Relaxed surfaces of Mg2SiS4 (Pnma)

Miller indices refer to the conventional cell with roughly a = 12.6 Å, b = 7.5 Å, c = 5.9 Å. A slab's termination, or an adsorbate's site, needn't be the most stable one. Unless it was free, the lattice is the bulk crystal's, which may come from another functional.

A (100) slab with H added as an adsorbate (1 H, 8 Mg, 16 S and 4 Si atoms), relaxed in RPBE with the first 20 atoms held:
29
Lattice="6.0087 0 0 0 7.5964 0 0 0 26.8324" pbc="T T F"
S 4.547 0.228 6.689
S 4.547 3.57 6.689
Mg 3.696 5.697 7.432
S 1.509 1.899 7.575
Si 3.607 1.899 7.686
S 1.364 5.697 8.15
Mg 0.072 0.198 8.793
Mg 0.072 3.6 8.793
S 4.432 1.899 9.728
S 4.356 5.697 9.992
Si 2.237 5.697 10.155
S 1.357 3.976 11.108
S 1.357 7.419 11.108
Mg 2.908 1.899 11.844
Mg 5.913 5.697 12.489
S 4.362 0.177 13.225
S 4.362 3.621 13.225
Si 5.242 1.899 14.177
S 1.351 1.899 14.341
S 1.427 5.697 14.604
Mg 2.942 3.872 15.422
Mg 2.941 7.524 15.421
S 4.383 1.899 16.193
S 4.509 5.697 16.391
Si 0.838 5.698 16.777
Mg 0.683 1.9 16.983
S 1.731 3.917 17.719
H 4.165 5.694 17.698
S 1.732 7.479 17.718

A (100) slab with H added as an adsorbate (1 H, 8 Mg, 16 S and 4 Si atoms), relaxed in RPBE with the first 20 atoms held:
29
Lattice="6.0087 0 0 0 7.5964 0 0 0 26.8324" pbc="T T F"
S 4.547 0.228 6.689
S 4.547 3.57 6.689
Mg 3.696 5.697 7.432
S 1.509 1.899 7.575
Si 3.607 1.899 7.686
S 1.364 5.697 8.15
Mg 0.072 0.198 8.793
Mg 0.072 3.6 8.793
S 4.432 1.899 9.728
S 4.356 5.697 9.992
Si 2.237 5.697 10.155
S 1.357 3.976 11.108
S 1.357 7.419 11.108
Mg 2.908 1.899 11.844
Mg 5.913 5.697 12.489
S 4.362 0.177 13.225
S 4.362 3.621 13.225
Si 5.242 1.899 14.177
S 1.351 1.899 14.341
S 1.427 5.697 14.604
Mg 3.092 4.023 15.343
Mg 3.039 7.369 15.591
S 4.326 1.907 16.178
Si 0.614 5.531 16.746
S 4.456 5.596 16.752
Mg 0.602 1.783 17.1
S 1.528 7.262 17.717
S 0.819 3.674 18.636
H 2.169 3.765 18.666

A (100) slab with H added as an adsorbate (1 H, 8 Mg, 16 S and 4 Si atoms, net moment 1 μB), relaxed in RPBE with the first 20 atoms held:
29
Lattice="6.0087 0 0 0 7.5964 0 0 0 26.8324" pbc="T T F"
S 4.547 0.228 6.689
S 4.547 3.57 6.689
Mg 3.696 5.697 7.432
S 1.509 1.899 7.575
Si 3.607 1.899 7.686
S 1.364 5.697 8.15
Mg 0.072 0.198 8.793
Mg 0.072 3.6 8.793
S 4.432 1.899 9.728
S 4.356 5.697 9.992
Si 2.237 5.697 10.155
S 1.357 3.976 11.108
S 1.357 7.419 11.108
Mg 2.908 1.899 11.844
Mg 5.913 5.697 12.489
S 4.362 0.177 13.225
S 4.362 3.621 13.225
Si 5.242 1.899 14.177
S 1.351 1.899 14.341
S 1.427 5.697 14.604
Mg 3.068 4.005 15.34
Mg 3.029 7.37 15.587
S 4.326 1.904 16.179
Si 0.598 5.499 16.723
S 4.452 5.588 16.734
Mg 0.564 1.772 17.19
S 1.511 7.222 17.709
S 0.753 3.664 18.729
H 2.104 3.709 18.801

A (100) slab with H added as an adsorbate (1 H, 8 Mg, 16 S and 4 Si atoms), relaxed in RPBE with the first 20 atoms held:
29
Lattice="6.0087 0 0 0 7.5964 0 0 0 26.8324" pbc="T T F"
S 4.547 0.228 6.689
S 4.547 3.57 6.689
Mg 3.696 5.697 7.432
S 1.509 1.899 7.575
Si 3.607 1.899 7.686
S 1.364 5.697 8.15
Mg 0.072 0.198 8.793
Mg 0.072 3.6 8.793
S 4.432 1.899 9.728
S 4.356 5.697 9.992
Si 2.237 5.697 10.155
S 1.357 3.976 11.108
S 1.357 7.419 11.108
Mg 2.908 1.899 11.844
Mg 5.913 5.697 12.489
S 4.362 0.177 13.225
S 4.362 3.621 13.225
Si 5.242 1.899 14.177
S 1.351 1.899 14.341
S 1.427 5.697 14.604
Mg 3.204 7.347 15.404
Mg 3.066 3.941 15.459
S 4.331 1.878 16.214
Si 0.575 5.567 16.615
S 4.48 5.636 16.757
Mg 0.62 2.12 16.858
S 1.504 7.563 17.458
S 1.601 4.048 17.736
H 1.745 7.186 18.735

A (100) slab (8 Mg, 16 S and 4 Si atoms), relaxed in RPBE with the first 20 atoms held:
28
Lattice="6.0087 0 0 0 7.5964 0 0 0 26.8324" pbc="T T F"
S 4.547 0.228 6.689
S 4.547 3.57 6.689
Mg 3.696 5.697 7.432
S 1.509 1.899 7.575
Si 3.607 1.899 7.686
S 1.364 5.697 8.15
Mg 0.072 0.198 8.793
Mg 0.072 3.6 8.793
S 4.432 1.899 9.728
S 4.356 5.697 9.992
Si 2.237 5.697 10.155
S 1.357 3.976 11.108
S 1.357 7.419 11.108
Mg 2.908 1.899 11.844
Mg 5.913 5.697 12.489
S 4.362 0.177 13.225
S 4.362 3.621 13.225
Si 5.242 1.899 14.177
S 1.351 1.899 14.341
S 1.427 5.697 14.604
Mg 3.083 4.003 15.545
Mg 3.083 7.393 15.544
S 4.371 1.899 16.182
Si 0.607 5.698 16.648
S 4.519 5.697 16.76
Mg 0.694 1.9 16.904
S 1.548 4.027 17.641
S 1.548 7.369 17.64
